Relaxed surfaces of BaPbVNbO6 (F-43m)

Miller indices refer to the conventional cell with roughly a = 8.0 Å. A slab's termination, or an adsorbate's site, needn't be the most stable one. Unless it was free, the lattice is the bulk crystal's, which may come from another functional.

A (100) slab (4 Ba, 4 Nb, 24 O, 4 Pb and 4 V atoms, net moment 0.3 μB), relaxed in r2SCAN with the first 20 atoms held:
40
Lattice="5.6395 0 0 0 5.6395 0 0 0 30.0842" pbc="T T F"
O 0 0 12.045
Ba 2.82 0 12.008
Pb 0 2.82 12.008
O 2.82 2.82 11.971
Nb 0 0 14.043
O 1.415 1.415 14.043
O 4.225 1.415 14.043
V 2.82 2.82 14.043
O 1.415 4.225 14.043
O 4.225 4.225 14.043
O 0 0 16.041
Pb 2.82 0 16.078
Ba 0 2.82 16.078
O 2.82 2.82 16.116
V 0 0 18.114
O 1.405 1.405 18.114
O 4.235 1.405 18.114
Nb 2.82 2.82 18.114
O 1.405 4.235 18.114
O 4.235 4.235 18.114
Ba 0 2.82 7.95
O 0 0 8.05
O 2.82 2.82 7.996
Pb 2.82 0 8.25
V 0 0 9.912
O 1.424 1.4 9.939
O 4.215 1.4 9.939
O 1.424 4.24 9.939
O 4.215 4.24 9.939
Nb 2.82 2.82 9.966
O 2.82 2.82 20.138
O 0 0 20.183
Ba 2.82 0 20.152
Pb 0 2.82 20.441
Nb 0 0 22.052
V 2.82 2.82 22.112
O 1.389 1.413 22.169
O 4.25 1.413 22.169
O 1.389 4.227 22.169
O 4.25 4.227 22.169

A (211) slab (8 Ba, 8 Nb, 48 O, 8 Pb and 8 V atoms, net moment 0.3 μB), relaxed in r2SCAN with the first 24 atoms held:
80
Lattice="5.6395 0 0 0 13.9102 0 0 0 29.0081" pbc="T T F"
O 1.415 1.235 12.857
O 4.225 1.235 12.857
O 1.405 8.198 12.851
O 4.235 8.198 12.851
O 0 3.552 13.649
V 2.82 0.096 13.679
Ba 2.82 3.573 13.679
Nb 2.82 7.051 13.679
Pb 2.82 10.529 13.679
O 0 10.55 13.709
O 1.405 5.904 14.507
O 4.235 5.904 14.507
O 1.415 12.867 14.501
O 4.225 12.867 14.501
Pb 0 1.287 15.329
V 0 4.765 15.329
Ba 0 8.242 15.329
O 2.82 8.22 15.299
Nb 0 11.72 15.329
O 2.82 1.309 15.359
O 1.405 3.625 16.151
O 4.235 3.625 16.151
O 1.415 10.572 16.157
O 4.225 10.572 16.157
O 0.238 7.966 7.469
O 0.044 0.891 7.642
Pb 0.365 10.233 8.479
Ba 0.019 3.337 8.604
O 2.911 3.296 8.931
Nb 0.094 6.928 8.947
O 2.502 10.294 8.914
V 5.61 13.823 8.978
O 4.241 5.867 9.237
O 1.51 5.792 9.338
O 4.131 12.843 9.435
O 1.301 12.744 9.531
O 0.089 8.285 10.247
O 5.541 1.223 10.33
V 2.866 4.612 10.256
Pb 2.842 1.468 10.372
Nb 2.856 11.629 10.361
Ba 2.908 8.207 10.495
O 4.296 10.531 11.102
O 1.389 3.497 11.178
O 4.248 3.556 11.233
O 1.501 10.524 11.371
O 2.738 5.878 12
O 2.846 12.777 11.988
Nb 5.638 2.361 12.075
V 0.031 9.397 12.057
Ba 0.02 12.777 12.086
Pb 0.164 5.708 12.272
Nb 2.818 2.426 16.928
Pb 3.109 6.078 16.875
Ba 2.813 12.961 16.907
O 5.486 5.981 17.029
V 2.811 9.389 16.974
O 0.004 12.804 17.057
O 4.315 1.285 17.593
O 1.476 1.329 17.842
O 1.416 8.261 17.837
O 4.212 8.258 17.872
Pb 5.613 10.659 18.338
Ba 0.075 3.676 18.562
O 2.91 3.529 18.743
O 2.746 10.605 18.724
V 5.57 0.286 18.767
Nb 0.06 7.236 18.754
O 1.445 5.952 19.566
O 4.237 5.996 19.59
O 4.071 13.06 19.58
O 1.134 12.868 19.664
V 2.882 4.905 20.022
O 5.287 1.593 20.076
Nb 2.693 11.925 20.076
O 0.014 8.386 20.211
Pb 3.146 1.715 20.508
Ba 2.879 8.461 20.468
O 2.994 3.96 21.402
O 2.811 10.887 21.538

A (210) slab (6 Ba, 6 Nb, 36 O, 6 Pb and 6 V atoms, net moment 3.2 μB), relaxed in r2SCAN with the first 20 atoms held:
60
Lattice="7.9755 0 0 3.9877 9.0652 0 0 0 25.671" pbc="T T F"
O 2.001 3.656 11.487
V 3.988 3.656 11.487
O 5.975 3.656 11.487
Nb 7.975 3.656 11.487
O 3.988 8.191 11.481
O 7.975 8.185 11.494
Pb 1.994 0.951 12.383
Ba 5.982 0.951 12.383
O 7.975 5.45 12.366
O 3.988 5.517 12.399
O 3.988 2.782 13.272
O 7.975 2.775 13.284
Nb 3.988 7.311 13.278
O 5.989 7.311 13.278
V 7.975 7.311 13.278
O 9.962 7.311 13.278
O 7.975 0.04 14.157
O 3.988 0.107 14.19
Pb 5.982 4.606 14.173
Ba 9.969 4.606 14.173
O 2.547 5.029 7.274
O 5.802 5.29 7.429
O 4.017 1.11 8.03
V 7.606 5.572 8.033
O 7.947 0.978 8.146
Nb 4.047 5.611 8.092
Ba 1.963 2.747 8.689
O 7.96 7.275 8.829
Pb 5.843 2.402 8.937
O 3.949 7.301 8.855
Nb 3.905 0.027 9.522
V 7.966 0.12 9.563
O 4.048 4.496 9.596
O 7.944 4.49 9.625
O 5.977 0.047 9.792
O 1.979 0.059 9.792
O 4.016 1.83 10.585
O 7.995 1.811 10.658
Ba 5.991 6.432 10.71
Pb 9.817 6.715 10.707
O 5.969 2.041 15.043
Nb 4.037 1.773 15.054
V 7.945 1.838 15.117
O 4.026 6.355 15.124
O 7.951 6.372 15.073
O 2.012 1.874 15.347
Pb 10.11 8.416 16.227
O 3.914 3.602 16.334
O 8.063 3.553 16.424
Ba 5.908 8.311 16.35
O 6.012 5.207 16.72
O 4.285 0.898 16.803
V 4.015 5.521 16.776
Nb 7.972 5.618 16.766
O 7.698 0.827 16.852
O 9.954 5.27 16.902
Pb 1.995 2.919 17.454
Ba 6.006 2.622 17.725
O 4.097 6.674 17.94
O 7.82 6.96 17.93

A (110) slab (4 Ba, 4 Nb, 24 O, 4 Pb and 4 V atoms), relaxed in r2SCAN with the first 16 atoms held:
40
Lattice="5.6395 0 0 0 8.141 0 0 0 27.0889" pbc="T T F"
Nb 2.82 0 12.135
Ba 0 2.035 12.135
O 2.82 1.998 12.135
V 2.82 4.071 12.135
Pb 0 6.106 12.135
O 2.82 6.143 12.135
O 1.405 0 13.549
O 4.235 0 13.549
O 1.415 4.071 13.54
O 4.225 4.071 13.54
V 0 0 14.954
Pb 2.82 2.035 14.954
O 0 2.073 14.954
Nb 0 4.071 14.954
O 0 6.068 14.954
Ba 2.82 6.106 14.954
O 1.463 4.06 8.033
O 4.176 4.06 8.033
Pb 2.82 2.546 9.123
Nb 0 4.252 9.124
O 0 1.893 9.211
Ba 2.82 6.112 9.211
O 0 6.217 9.194
V 0 0.151 9.562
O 1.42 4.084 10.724
O 4.219 4.084 10.724
O 1.438 8.07 10.688
O 4.202 8.07 10.688
O 1.399 0.013 16.365
O 4.24 0.013 16.365
O 1.382 4 16.401
O 4.258 4 16.401
V 2.82 4.221 17.527
Ba 0 2.042 17.878
O 2.82 2.147 17.894
O 2.82 5.963 17.878
Nb 2.82 0.181 17.965
Pb 0 6.617 17.965
O 1.357 8.13 19.056
O 4.283 8.13 19.056
